Relaxed point defects in GeS2 (P21/c)

Each is one defect in a periodic cell, named by the atoms that it adds and removes. Nearby atoms may have rearranged, and its site needn't be the most stable one. Unless it was free, the lattice is the bulk crystal's, which may come from another functional.

Cu in place of one Ge atom (CuGe31S64, charge -1), loosely relaxed in r2SCAN+rVV10:
96
Lattice="6.5523 0 11.4484 6.886 0 -11.4385 0 16.1224 0" pbc="T T T"
S 7.365 5.326 -10.328
Ge 5.657 4.921 -8.96
Ge 5.841 10.521 -8.896
S 8.037 10.922 -8.928
Ge 7.906 2.478 -8.213
S 5.702 2.843 -8.165
Ge 8.048 13.037 -8.238
S 8.999 4.159 -7.223
S 5.586 6.258 -7.181
S 8.316 0.612 -7.064
S 4.99 9.853 -6.931
S 6.347 13.471 -6.863
S 10.655 2.529 -4.704
S 4.07 2.674 -4.545
S 8.239 6.431 -4.522
S 7.942 9.971 -4.263
S 5.42 15.65 -4.195
S 4.663 12.074 -4.144
S 7.51 3.096 -3.813
Ge 2.4 8.035 -3.41
Ge 8.934 8.183 -3.359
S 11.154 8.42 -3.425
S 4.592 8.518 -3.446
Ge 2.22 2.375 -3.303
Cu 9.263 1.716 -3.213
S 7.961 13.367 -3.1
Ge 5.766 13.736 -3.099
Ge 5.437 3.221 -2.888
Ge 7.461 5.812 -2.503
Ge 11.265 10.462 -2.516
Ge 4.581 10.555 -2.53
Ge 7.949 11.252 -2.451
S 2.215 0.327 -2.412
Ge 4.414 0.077 -2.26
S 5.267 5.373 -2.284
S 8.434 3.836 -2.062
Ge 11.228 16.085 -2.113
S 9.125 0.203 -1.653
S 2.162 3.855 -1.639
S 12.483 1.746 -1.48
S 1.51 7.392 -1.463
S 8.146 7.579 -1.335
S 5.31 1.815 -1.165
S 2.842 10.777 -1.167
S 9.598 10.743 -1.052
S 6.234 10.847 -1.076
S 12.051 14.218 -1.104
S 4.839 14.316 -1.146
S 10.587 5.309 1.013
S 8.536 1.875 1.129
S 3.843 5.339 1.123
S 7.179 5.311 1.073
S 1.853 1.838 1.245
S 7.911 14.35 1.336
S 12.015 8.649 1.389
S 5.205 8.665 1.387
S 1.234 14.373 1.428
S 4.464 12.197 1.604
S 11.275 12.174 1.555
S 11.212 15.719 2.166
Ge 9.007 16.11 2.214
S 4.485 15.739 2.346
Ge 8.898 5.607 2.442
S 7.827 10.94 2.45
Ge 2.285 16.104 2.395
Ge 5.516 4.933 2.525
Ge 2.149 5.616 2.547
Ge 5.631 10.533 2.542
Ge 7.765 2.468 3.147
Ge 7.862 13.059 3.143
Ge 11.226 13.716 3.148
Ge 4.488 13.698 3.239
S 5.56 2.844 3.261
S 8.908 7.665 3.302
Ge 11.11 8.013 3.337
S 2.193 7.655 3.447
Ge 4.398 8.011 3.375
S 8.899 4.151 4.109
S 8.234 0.581 4.241
S 5.503 6.289 4.292
S 4.842 9.865 4.531
S 6.207 13.426 4.6
S 9.525 13.453 4.563
S 2.786 13.449 4.657
S 7.152 2.693 6.715
S 8.55 6.188 6.872
S 7.856 9.726 7.05
S 4.996 15.486 7.201
S 4.388 11.98 7.328
S 7.786 13.161 7.941
Ge 5.365 2.971 8.094
Ge 5.611 13.644 8.249
S 5.429 5.141 8.768
Ge 7.607 5.525 8.811
Ge 7.784 11.113 8.782
S 6.146 10.676 10.238

Cu in place of one Ge atom (CuGe31S64, charge +1), loosely relaxed in r2SCAN+rVV10:
96
Lattice="6.5523 0 11.4484 6.886 0 -11.4385 0 16.1224 0" pbc="T T T"
S 7.363 5.277 -10.28
S 8.01 10.874 -8.969
Ge 5.662 4.894 -8.891
Ge 5.81 10.495 -8.921
Ge 7.892 2.422 -8.197
Ge 8.028 12.976 -8.239
S 5.695 2.808 -8.115
S 9.021 4.092 -7.207
S 8.312 0.556 -7.052
S 5.59 6.258 -7.137
S 4.963 9.851 -6.946
S 6.35 13.362 -6.818
S 3.984 2.78 -4.561
S 10.502 2.415 -4.387
S 8.456 6.232 -4.34
S 8.001 9.813 -4.261
S 5.385 15.649 -4.212
S 4.58 12.043 -4.118
Cu 9.714 4.416 -3.803
S 7.342 3.083 -3.711
S 4.546 8.506 -3.51
Ge 2.351 8.084 -3.408
Ge 2.164 2.401 -3.323
S 11.256 8.416 -3.312
S 9.558 1.006 -3.176
Ge 9.059 8.13 -3.228
S 7.902 13.326 -3.202
Ge 5.701 13.718 -3.124
Ge 5.279 3.279 -2.838
Ge 11.51 0.058 -2.555
S 2.16 0.337 -2.501
Ge 4.561 10.511 -2.515
Ge 11.301 10.505 -2.483
Ge 7.932 11.21 -2.515
Ge 4.369 0.077 -2.286
Ge 7.387 5.806 -2.328
S 5.188 5.441 -2.225
S 8.27 3.733 -1.973
S 2.032 3.864 -1.637
S 12.515 1.712 -1.421
S 1.506 7.433 -1.427
S 11.549 14.325 -1.366
S 8.167 7.569 -1.234
S 4.818 14.332 -1.155
S 5.142 1.858 -1.138
S 2.869 10.635 -1.073
S 6.254 10.788 -1.114
S 9.59 10.811 -1.091
S 3.836 5.29 1.129
S 7.186 5.255 1.088
S 10.598 5.271 1.069
S 8.575 1.769 1.172
S 1.847 1.797 1.263
S 5.208 8.604 1.367
S 11.955 8.617 1.383
S 1.188 14.336 1.437
S 7.911 14.329 1.382
S 4.479 12.148 1.569
S 11.248 12.184 1.568
S 11.215 15.684 2.306
Ge 9.015 16.036 2.333
S 7.85 10.861 2.378
S 4.472 15.68 2.356
Ge 2.272 16.048 2.401
Ge 5.508 4.888 2.526
Ge 8.893 5.575 2.471
Ge 5.65 10.482 2.505
Ge 2.162 5.571 2.572
Ge 7.877 12.955 3.128
Ge 7.737 2.409 3.15
S 5.534 2.782 3.231
Ge 4.48 13.625 3.221
Ge 11.217 13.654 3.225
S 8.883 7.619 3.353
Ge 4.404 7.971 3.36
Ge 11.087 7.993 3.352
S 2.201 7.607 3.47
S 8.86 4.09 4.117
S 8.161 0.55 4.307
S 5.508 6.243 4.286
S 4.874 9.822 4.503
S 6.205 13.295 4.568
S 2.784 13.367 4.643
S 9.488 13.371 4.598
S 7.031 2.742 6.72
S 8.436 6.236 6.875
S 5.571 15.468 6.996
S 7.769 9.79 7.142
S 4.511 11.918 7.249
Ge 5.673 13.584 8.188
Ge 5.475 3.053 8.283
S 7.856 13.198 8.264
S 5.324 5.194 8.814
Ge 7.576 5.611 8.838
Ge 7.795 11.092 8.944
S 6.096 10.792 10.36

Cu in place of one Ge atom (CuGe31S64, charge +3), loosely relaxed in r2SCAN+rVV10:
96
Lattice="6.5523 0 11.4484 6.886 0 -11.4385 0 16.1224 0" pbc="T T T"
S 7.376 5.383 -10.353
S 8.015 10.986 -9.114
Ge 5.827 10.591 -8.969
Ge 5.726 4.946 -8.928
Ge 7.982 2.51 -8.276
Ge 8.047 13.083 -8.349
S 5.767 2.868 -8.185
S 9.097 4.219 -7.324
S 8.413 0.633 -7.153
S 5.578 6.304 -7.171
S 5.058 9.909 -6.978
S 6.358 13.374 -6.914
S 3.944 2.595 -4.802
S 7.316 2.756 -4.772
S 10.716 2.73 -4.621
S 5.583 15.457 -4.375
S 8.044 9.018 -4.238
S 4.48 12.066 -4.152
S 4.155 8.653 -3.925
Ge 5.59 3.088 -3.421
S 7.96 12.773 -3.441
Ge 2.313 2.304 -3.296
Ge 8.945 2.505 -3.31
Ge 2.165 7.938 -3.34
S 8.877 7.422 -3.238
Ge 5.85 13.577 -3.208
S 5.461 5.303 -2.948
Ge 7.864 10.699 -2.656
Ge 4.426 10.477 -2.643
Ge 4.676 0.021 -2.432
Ge 11.123 0.049 -2.356
S 2.449 0.268 -2.398
Ge 11.397 10.534 -2.409
S 8.94 0.529 -2.273
Ge 7.506 5.719 -2.302
S 8.939 4.139 -1.731
S 5.632 1.875 -1.561
S 2.373 3.784 -1.632
S 12.305 1.683 -1.392
S 1.652 7.293 -1.299
S 6.174 10.325 -1.262
S 5.189 14.334 -1.214
S 11.546 14.291 -1.226
S 9.538 10.304 -1.122
S 2.807 10.64 -1.119
Cu 9.096 8.124 -1.048
S 12.882 11.139 -0.881
S 7.358 6.896 -0.315
S 7.265 5.272 1.039
S 10.631 5.304 1.047
S 3.86 5.543 1.037
S 8.643 1.873 1.123
S 1.882 1.901 1.161
S 11.989 8.689 1.33
S 1.191 14.44 1.334
S 5.142 8.727 1.436
S 7.937 14.388 1.353
S 4.513 12.229 1.524
S 11.095 12.188 1.582
S 4.514 15.765 2.185
Ge 2.315 0.022 2.275
S 11.229 15.757 2.256
Ge 9.032 16.115 2.277
Ge 5.391 5.059 2.53
Ge 2.154 5.721 2.497
Ge 9.024 5.672 2.51
S 7.83 10.952 2.457
Ge 5.628 10.602 2.562
S 5.537 2.896 2.939
Ge 7.746 2.481 3.07
Ge 7.871 13.076 3.149
Ge 4.501 13.755 3.139
Ge 11.197 13.732 3.183
S 8.918 7.735 3.266
Ge 11.155 8.073 3.31
Ge 4.318 8.118 3.418
S 2.132 7.723 3.47
S 8.725 4.218 4.117
S 8.126 0.636 4.237
S 5.484 6.373 4.285
S 2.791 13.484 4.542
S 4.794 9.964 4.554
S 6.175 13.447 4.557
S 9.489 13.53 4.6
S 7.109 2.652 6.846
S 8.248 6.14 6.938
S 5.028 15.523 7.073
S 7.09 9.577 7.41
S 4.312 11.938 7.353
S 5.377 8.645 8.089
S 7.672 13.192 8.06
Ge 5.46 13.68 8.225
Ge 5.457 3.037 8.299
Ge 7.67 5.42 8.999
S 5.478 5.106 9.139
Ge 7.638 11.263 9.104

Cu in place of one Ge atom (CuGe31S64, charge -2, atomic moments summing to 0.8 μB), loosely relaxed in r2SCAN+rVV10:
96
Lattice="6.5523 0 11.4484 6.886 0 -11.4385 0 16.1224 0" pbc="T T T"
S 7.349 5.325 -10.292
S 7.962 10.914 -9.034
Ge 5.677 4.962 -8.858
Ge 5.763 10.523 -8.949
Ge 7.884 2.463 -8.214
Ge 7.978 12.992 -8.247
S 5.685 2.856 -8.139
S 9.025 4.14 -7.266
S 8.279 0.583 -7.077
S 5.639 6.305 -7.091
S 4.982 9.908 -6.934
S 6.278 13.352 -6.852
S 3.955 2.74 -4.593
S 7.273 2.707 -4.59
S 10.69 2.7 -4.61
S 8.611 6.257 -4.539
S 5.185 15.547 -4.395
S 8.029 9.911 -4.345
S 4.377 12.027 -4.062
S 7.834 13.167 -3.606
Ge 9.031 8.212 -3.453
S 11.266 8.456 -3.454
S 4.607 8.523 -3.359
Ge 2.432 8.135 -3.342
Ge 5.755 13.634 -3.306
Ge 2.266 2.419 -3.181
Ge 8.979 2.438 -3.201
Ge 5.61 3.12 -3.154
Ge 7.846 5.65 -2.549
Cu 7.97 11.245 -2.519
Ge 4.491 0.008 -2.37
S 5.638 5.215 -2.435
Ge 11.174 10.445 -2.424
Ge 4.628 10.578 -2.38
Ge 11.197 0.023 -2.34
S 8.992 0.391 -2.312
S 2.278 0.403 -2.245
S 8.964 3.941 -1.582
S 2.21 3.915 -1.548
S 5.567 1.751 -1.414
S 12.268 1.769 -1.397
S 1.544 7.47 -1.375
S 8.26 7.504 -1.425
S 5.025 14.311 -1.251
S 11.627 14.309 -1.172
S 9.517 10.58 -1.056
S 2.794 10.685 -1.076
S 6.244 10.913 -1.02
S 3.876 5.34 1.122
S 7.189 5.345 1.139
S 10.6 5.358 1.133
S 1.804 1.815 1.238
S 8.534 1.828 1.217
S 5.164 8.647 1.308
S 11.927 8.616 1.406
S 1.145 14.36 1.43
S 7.849 14.382 1.381
S 11.148 12.168 1.527
S 4.518 12.28 1.483
S 11.159 15.703 2.285
Ge 8.96 16.069 2.342
Ge 5.61 10.548 2.385
S 7.817 10.913 2.368
S 4.431 15.717 2.36
Ge 2.236 16.07 2.38
Ge 2.171 5.63 2.528
Ge 8.888 5.635 2.53
Ge 5.519 4.978 2.574
Ge 7.812 12.998 3.129
Ge 7.733 2.466 3.208
Ge 4.433 13.646 3.217
Ge 11.161 13.65 3.174
S 5.537 2.873 3.303
Ge 4.377 8.058 3.326
S 2.174 7.662 3.43
Ge 11.109 8.032 3.403
S 8.902 7.658 3.458
S 8.868 4.139 4.169
S 8.14 0.583 4.335
S 5.475 6.349 4.316
S 4.818 9.945 4.409
S 2.734 13.366 4.631
S 6.155 13.354 4.584
S 9.445 13.407 4.577
S 7.12 2.695 6.866
S 8.552 6.248 6.961
S 7.81 9.782 7.143
S 5.154 15.502 7.134
S 4.373 11.963 7.346
S 7.735 13.243 8.189
Ge 5.439 3.114 8.274
Ge 5.533 13.597 8.278
S 5.472 5.231 8.949
Ge 7.68 5.617 8.915
Ge 7.753 11.132 8.919
S 6.069 10.777 10.319

Cu in place of one Ge atom (CuGe31S64, atomic moments summing to 0.8 μB), loosely relaxed in r2SCAN+rVV10:
96
Lattice="6.5523 0 11.4484 6.886 0 -11.4385 0 16.1224 0" pbc="T T T"
S 7.344 5.29 -10.298
S 7.976 10.92 -9.022
Ge 5.684 4.909 -8.852
Ge 5.777 10.516 -8.946
Ge 8.009 13.03 -8.323
Ge 7.926 2.458 -8.191
S 5.719 2.811 -8.113
S 9.008 4.171 -7.223
S 8.378 0.57 -7.088
S 5.637 6.286 -7.106
S 4.979 9.873 -6.955
S 6.342 13.468 -6.914
S 3.948 2.742 -4.551
S 10.664 2.713 -4.561
S 7.264 2.825 -4.524
S 5.131 15.59 -4.459
S 4.652 12.032 -4.366
S 8.415 6.501 -4.293
S 4.424 8.425 -3.842
S 8.007 13.658 -3.748
Ge 2.245 8.083 -3.528
S 7.646 10.106 -3.476
Ge 5.84 13.715 -3.422
S 11.117 8.536 -3.3
Ge 2.244 2.415 -3.155
Ge 8.961 2.486 -3.144
Ge 5.577 3.101 -3.084
Ge 8.95 8.214 -2.949
Ge 4.591 10.423 -2.857
Cu 8.905 11.891 -2.909
Ge 4.454 16.104 -2.403
Ge 11.155 0.06 -2.299
Ge 7.736 5.629 -2.346
S 2.258 0.39 -2.216
S 8.961 0.46 -2.207
S 5.557 5.167 -2.242
Ge 11.32 10.491 -2.22
S 6.547 10.39 -1.739
S 2.213 3.937 -1.545
S 8.993 3.982 -1.51
S 1.58 7.485 -1.47
S 5.566 1.667 -1.396
S 12.27 1.764 -1.354
S 5.036 14.223 -1.369
S 3.036 10.714 -1.298
S 11.629 14.331 -1.148
S 8.178 7.403 -1.034
S 9.586 10.89 -0.994
S 3.876 5.291 1.149
S 8.436 1.801 1.224
S 1.855 1.857 1.248
S 7.17 5.225 1.214
S 10.592 5.302 1.159
S 5.248 8.606 1.375
S 11.926 8.618 1.387
S 7.845 14.325 1.377
S 1.192 14.392 1.36
S 4.543 12.151 1.475
S 11.179 12.18 1.545
S 4.492 15.69 2.236
S 11.13 15.723 2.229
Ge 2.295 16.089 2.342
Ge 8.923 16.051 2.328
S 7.845 10.868 2.437
Ge 2.155 5.604 2.525
Ge 5.648 10.495 2.497
Ge 5.479 4.907 2.637
Ge 8.889 5.554 2.572
Ge 7.845 12.977 3.146
Ge 4.492 13.644 3.123
Ge 7.693 2.42 3.245
Ge 11.175 13.696 3.161
S 5.5 2.825 3.415
S 8.893 7.607 3.446
S 2.162 7.667 3.366
Ge 4.365 8.009 3.352
Ge 11.095 7.994 3.377
S 8.889 4.056 4.202
S 8.131 0.525 4.341
S 5.431 6.31 4.359
S 4.788 9.886 4.477
S 2.794 13.379 4.539
S 6.15 13.328 4.561
S 9.474 13.425 4.579
S 7.093 2.698 6.902
S 8.307 6.191 6.859
S 7.658 9.826 7.075
S 5.064 15.522 7.145
S 4.364 11.94 7.468
S 7.729 13.268 8.148
Ge 5.419 3.112 8.319
Ge 5.533 13.675 8.303
Ge 7.63 5.589 8.908
Ge 7.82 11.156 8.851
S 5.433 5.213 9.052
S 6.278 10.78 10.415

Cu in place of one Ge atom (CuGe31S64, charge +2, atomic moments summing to 0.7 μB), loosely relaxed in r2SCAN+rVV10:
96
Lattice="6.5523 0 11.4484 6.886 0 -11.4385 0 16.1224 0" pbc="T T T"
S 7.357 5.28 -10.226
S 8.004 10.857 -8.967
Ge 5.802 10.488 -8.914
Ge 5.655 4.891 -8.838
Ge 7.896 2.403 -8.167
Ge 8.027 12.961 -8.243
S 5.705 2.812 -8.038
S 9.066 4.058 -7.188
S 5.547 6.261 -7.093
S 8.318 0.525 -7.047
S 4.939 9.861 -6.94
S 6.347 13.351 -6.826
S 3.973 2.798 -4.591
S 8.52 6.285 -4.352
S 10.492 2.441 -4.307
S 8.008 9.835 -4.267
S 5.42 15.657 -4.189
S 4.573 12.076 -4.092
S 7.301 3.131 -3.894
Cu 9.953 4.625 -3.698
Ge 2.325 8.134 -3.468
S 4.525 8.52 -3.535
Ge 2.188 2.364 -3.333
S 11.279 8.403 -3.301
S 9.54 1.003 -3.202
Ge 9.083 8.189 -3.22
S 7.933 13.325 -3.189
Ge 5.733 13.723 -3.097
Ge 5.288 3.286 -2.887
Ge 11.488 0.009 -2.497
Ge 4.562 10.519 -2.513
Ge 7.941 11.214 -2.501
S 2.224 0.356 -2.401
Ge 7.356 5.862 -2.38
Ge 11.32 10.486 -2.447
Ge 4.442 0.087 -2.25
S 5.188 5.444 -2.255
S 8.346 3.77 -2.233
S 1.919 3.886 -1.703
S 1.427 7.435 -1.512
S 12.481 1.663 -1.356
S 11.474 14.281 -1.319
S 5.233 1.91 -1.163
S 8.165 7.568 -1.246
S 2.874 10.602 -1.064
S 9.582 10.742 -1.074
S 6.257 10.776 -1.112
S 4.891 14.355 -1.112
S 8.592 1.764 1.148
S 7.182 5.24 1.061
S 10.608 5.248 1.094
S 3.814 5.291 1.133
S 1.82 1.793 1.276
S 5.193 8.588 1.389
S 11.952 8.599 1.403
S 1.185 14.318 1.43
S 7.91 14.318 1.366
S 4.469 12.125 1.578
S 11.242 12.169 1.559
S 4.468 15.672 2.343
S 11.226 15.675 2.283
Ge 9.026 16.023 2.305
S 7.845 10.86 2.377
Ge 2.266 16.031 2.394
Ge 5.503 4.873 2.506
Ge 8.88 5.57 2.461
Ge 5.649 10.47 2.52
Ge 2.168 5.564 2.611
Ge 7.736 2.395 3.121
Ge 7.875 12.956 3.124
S 5.532 2.761 3.191
Ge 4.477 13.617 3.216
Ge 11.219 13.645 3.211
S 8.857 7.621 3.326
Ge 4.412 7.959 3.39
Ge 11.064 7.998 3.367
S 2.209 7.589 3.537
S 8.833 4.083 4.106
S 8.17 0.539 4.279
S 5.519 6.211 4.282
S 4.896 9.807 4.528
S 6.204 13.302 4.566
S 2.783 13.357 4.64
S 9.491 13.377 4.588
S 7.034 2.582 6.705
S 8.42 6.292 6.77
S 5.526 15.436 7.047
S 7.76 9.863 7.124
S 4.503 11.892 7.279
Ge 5.644 13.549 8.243
Ge 5.564 2.944 8.312
S 7.831 13.225 8.353
S 5.247 5.107 8.683
Ge 7.561 5.646 8.705
Ge 7.797 11.102 8.974
S 6.109 10.757 10.394

Fe in place of one Ge atom (FeGe31S64, charge -2, atomic moments summing to 3.6 μB), loosely relaxed in r2SCAN+rVV10:
96
Lattice="6.5523 0 11.4484 6.886 0 -11.4385 0 16.1224 0" pbc="T T T"
S 7.334 5.321 -10.299
S 7.948 10.903 -8.999
Ge 5.665 4.962 -8.86
Ge 5.747 10.524 -8.93
Ge 7.874 2.454 -8.224
Ge 7.978 12.986 -8.229
S 5.676 2.855 -8.143
S 9.014 4.129 -7.278
S 8.271 0.574 -7.085
S 5.625 6.304 -7.092
S 4.952 9.9 -6.924
S 6.294 13.358 -6.817
S 3.953 2.743 -4.6
S 7.289 2.684 -4.595
S 10.694 2.692 -4.6
S 8.744 6.178 -4.499
S 7.975 9.767 -4.423
S 5.193 15.544 -4.382
S 4.454 12.037 -4.068
Ge 9.054 8.175 -3.451
S 7.922 13.321 -3.488
Ge 2.379 8.15 -3.36
S 4.555 8.509 -3.439
S 11.279 8.484 -3.384
Ge 5.806 13.653 -3.268
Ge 2.27 2.434 -3.177
Ge 8.985 2.42 -3.192
Ge 5.622 3.121 -3.175
Fe 7.921 11.201 -2.63
S 5.672 5.224 -2.485
Ge 7.89 5.619 -2.538
Ge 4.494 0.018 -2.365
Ge 4.622 10.539 -2.42
Ge 11.198 10.502 -2.401
Ge 11.207 0.015 -2.333
S 9.004 0.38 -2.302
S 2.285 0.421 -2.231
S 2.21 3.94 -1.556
S 8.948 3.894 -1.547
S 5.578 1.765 -1.423
S 12.269 1.761 -1.378
S 1.523 7.483 -1.379
S 8.257 7.486 -1.422
S 5.021 14.325 -1.232
S 11.643 14.297 -1.177
S 2.826 10.676 -1.073
S 6.305 10.78 -1.102
S 9.515 10.771 -1.09
S 3.865 5.334 1.107
S 7.177 5.34 1.13
S 10.587 5.358 1.131
S 1.786 1.799 1.226
S 8.54 1.819 1.23
S 5.176 8.643 1.311
S 11.908 8.627 1.409
S 1.133 14.339 1.435
S 7.861 14.377 1.387
S 4.504 12.245 1.495
S 11.146 12.186 1.561
S 4.42 15.706 2.342
S 11.161 15.702 2.326
Ge 5.615 10.532 2.412
S 7.818 10.913 2.375
Ge 2.222 16.057 2.372
Ge 8.961 16.064 2.362
Ge 2.161 5.618 2.515
Ge 8.872 5.631 2.524
Ge 5.505 4.964 2.56
Ge 7.82 12.997 3.137
Ge 7.721 2.459 3.214
Ge 4.433 13.642 3.208
Ge 11.164 13.651 3.222
S 5.524 2.859 3.286
Ge 4.368 8.042 3.319
S 2.166 7.648 3.42
Ge 11.089 8.029 3.403
S 8.883 7.655 3.451
S 8.842 4.143 4.171
S 8.127 0.58 4.348
S 5.46 6.329 4.307
S 4.812 9.917 4.424
S 2.746 13.358 4.637
S 6.153 13.358 4.577
S 9.435 13.406 4.608
S 7.115 2.7 6.88
S 8.471 6.268 6.947
S 5.185 15.517 7.142
S 7.766 9.823 7.165
S 4.485 11.956 7.318
S 7.791 13.276 8.228
Ge 5.434 3.105 8.294
Ge 5.584 13.614 8.279
Ge 7.648 5.628 8.918
S 5.447 5.22 8.975
Ge 7.769 11.163 8.952
S 6.091 10.849 10.36

Fe in place of one Ge atom (FeGe31S64, atomic moments summing to 3.6 μB), loosely relaxed in r2SCAN+rVV10:
96
Lattice="6.5523 0 11.4484 6.886 0 -11.4385 0 16.1224 0" pbc="T T T"
S 7.358 5.311 -10.298
S 8 10.909 -9.001
Ge 5.667 4.928 -8.892
Ge 5.803 10.514 -8.919
Ge 8.016 13.013 -8.282
Ge 7.899 2.458 -8.222
S 5.699 2.836 -8.136
S 9.048 4.123 -7.26
S 8.313 0.577 -7.094
S 5.61 6.278 -7.127
S 4.987 9.868 -6.933
S 6.334 13.398 -6.866
S 3.983 2.678 -4.641
S 10.656 2.582 -4.547
S 7.345 2.889 -4.521
S 8.602 6.232 -4.478
S 7.958 9.825 -4.297
S 5.326 15.557 -4.336
S 4.587 12.002 -4.17
Ge 2.337 8.098 -3.396
S 4.538 8.478 -3.439
S 11.244 8.464 -3.409
Ge 2.254 2.427 -3.253
Ge 9.042 8.1 -3.349
S 7.919 13.295 -3.251
Fe 8.966 2.423 -3.161
Ge 5.578 3.139 -3.168
Ge 5.717 13.675 -3.197
S 5.521 5.254 -2.47
Ge 7.728 5.607 -2.512
Ge 4.545 10.514 -2.528
Ge 11.254 10.5 -2.499
Ge 7.925 11.185 -2.536
Ge 4.457 0.056 -2.362
S 2.253 0.395 -2.335
Ge 11.306 0.072 -2.229
S 9.16 0.62 -1.965
S 2.219 3.917 -1.605
S 8.706 3.831 -1.543
S 5.518 1.784 -1.403
S 12.513 1.76 -1.389
S 1.49 7.461 -1.42
S 8.211 7.468 -1.363
S 4.888 14.314 -1.218
S 2.828 10.779 -1.137
S 6.236 10.804 -1.126
S 9.552 10.758 -1.085
S 11.727 14.294 -1.141
S 7.169 5.332 1.128
S 10.596 5.324 1.088
S 3.864 5.356 1.124
S 1.827 1.828 1.225
S 8.532 1.828 1.192
S 5.197 8.642 1.4
S 11.952 8.634 1.391
S 1.179 14.364 1.393
S 7.88 14.356 1.378
S 4.479 12.19 1.565
S 11.207 12.174 1.563
S 4.461 15.716 2.299
S 11.178 15.705 2.252
Ge 8.976 16.077 2.315
S 7.819 10.91 2.438
Ge 2.26 16.081 2.355
Ge 2.164 5.615 2.539
Ge 8.89 5.611 2.492
Ge 5.621 10.522 2.53
Ge 5.503 4.95 2.566
Ge 7.729 2.461 3.187
Ge 7.84 13.017 3.153
Ge 4.467 13.68 3.206
Ge 11.189 13.679 3.188
S 5.53 2.845 3.282
S 8.896 7.653 3.388
Ge 4.376 8.017 3.391
Ge 11.1 8.009 3.369
S 2.174 7.648 3.454
S 8.877 4.131 4.14
S 8.16 0.577 4.308
S 5.473 6.298 4.333
S 4.818 9.884 4.523
S 2.759 13.415 4.611
S 6.17 13.389 4.589
S 9.481 13.425 4.593
S 7.119 2.737 6.797
S 8.467 6.236 6.905
S 7.797 9.81 7.094
S 5.055 15.543 7.16
S 4.356 12.005 7.314
S 7.725 13.261 8.101
Ge 5.454 3.069 8.252
Ge 5.529 13.658 8.264
S 5.428 5.193 8.918
Ge 7.632 5.586 8.881
Ge 7.751 11.168 8.852
S 6.092 10.788 10.299

Fe in place of one Ge atom (FeGe31S64, charge +2, atomic moments summing to 2 μB), loosely relaxed in r2SCAN+rVV10:
96
Lattice="6.5523 0 11.4484 6.886 0 -11.4385 0 16.1224 0" pbc="T T T"
S 7.366 5.31 -10.22
S 7.995 10.888 -9.035
Ge 5.801 10.491 -8.916
Ge 5.667 4.938 -8.823
Ge 8.023 12.993 -8.324
Ge 7.919 2.434 -8.213
S 5.724 2.851 -8.042
S 9.133 4.059 -7.256
S 8.346 0.54 -7.115
S 5.567 6.288 -7.069
S 4.983 9.868 -6.923
S 6.344 13.355 -6.896
S 3.725 2.679 -4.691
S 7.254 2.76 -4.715
S 8.676 6.254 -4.698
S 5.37 15.511 -4.493
S 8.028 9.775 -4.434
S 4.562 12.04 -4.212
S 10.092 3.161 -3.625
Ge 5.484 3.273 -3.513
Ge 9.178 8.108 -3.508
S 11.366 8.449 -3.511
S 4.491 8.501 -3.49
S 8.019 13.198 -3.487
Ge 2.285 8.168 -3.369
Ge 5.838 13.635 -3.326
Ge 2.186 2.442 -3.076
Fe 8.131 1.961 -2.837
Ge 7.737 5.718 -2.784
Ge 7.984 11.12 -2.657
S 5.561 5.299 -2.603
Ge 4.557 10.54 -2.577
Ge 11.332 10.48 -2.558
Ge 4.729 0.038 -2.477
Ge 11.09 16.031 -2.08
S 2.599 0.519 -2.011
S 9.037 3.8 -1.965
S 8.832 0.143 -1.935
S 6.042 1.861 -1.773
S 2.313 3.986 -1.511
S 8.301 7.43 -1.525
S 1.546 7.561 -1.326
S 5.226 14.373 -1.286
S 9.582 10.66 -1.189
S 6.297 10.804 -1.231
S 2.878 10.842 -1.147
S 11.613 14.135 -1.083
S 12.054 1.613 -0.938
S 7.206 5.32 1.038
S 10.597 5.28 1.137
S 3.848 5.416 1.111
S 1.775 1.828 1.208
S 8.597 1.849 1.196
S 11.942 8.603 1.407
S 5.201 8.665 1.351
S 1.157 14.349 1.35
S 7.901 14.389 1.382
S 4.51 12.202 1.515
S 11.173 12.129 1.565
S 4.45 15.721 2.215
S 11.199 15.698 2.267
Ge 2.247 16.061 2.305
Ge 9.005 16.088 2.333
S 7.842 10.935 2.413
Ge 5.524 4.95 2.481
Ge 8.863 5.626 2.49
Ge 5.647 10.537 2.49
Ge 2.191 5.614 2.594
Ge 7.845 13.032 3.149
Ge 4.478 13.694 3.148
Ge 7.704 2.467 3.16
S 5.507 2.831 3.157
Ge 11.191 13.652 3.173
S 8.866 7.66 3.392
Ge 4.426 8.029 3.353
Ge 11.073 8.016 3.386
S 2.224 7.645 3.499
S 8.763 4.164 4.157
S 8.144 0.608 4.309
S 5.546 6.295 4.25
S 4.869 9.891 4.49
S 2.775 13.41 4.555
S 6.163 13.435 4.561
S 9.482 13.457 4.588
S 8.3 6.277 6.993
S 7.778 9.892 7.118
S 6.81 2.543 7.215
S 4.417 11.987 7.251
S 4.94 15.592 7.303
S 7.7 13.366 8.175
Ge 5.492 13.641 8.297
Ge 5.382 3.055 8.847
Ge 7.775 11.249 8.882
Ge 7.674 5.671 9.043
S 5.487 5.182 9.391
S 6.105 10.811 10.302
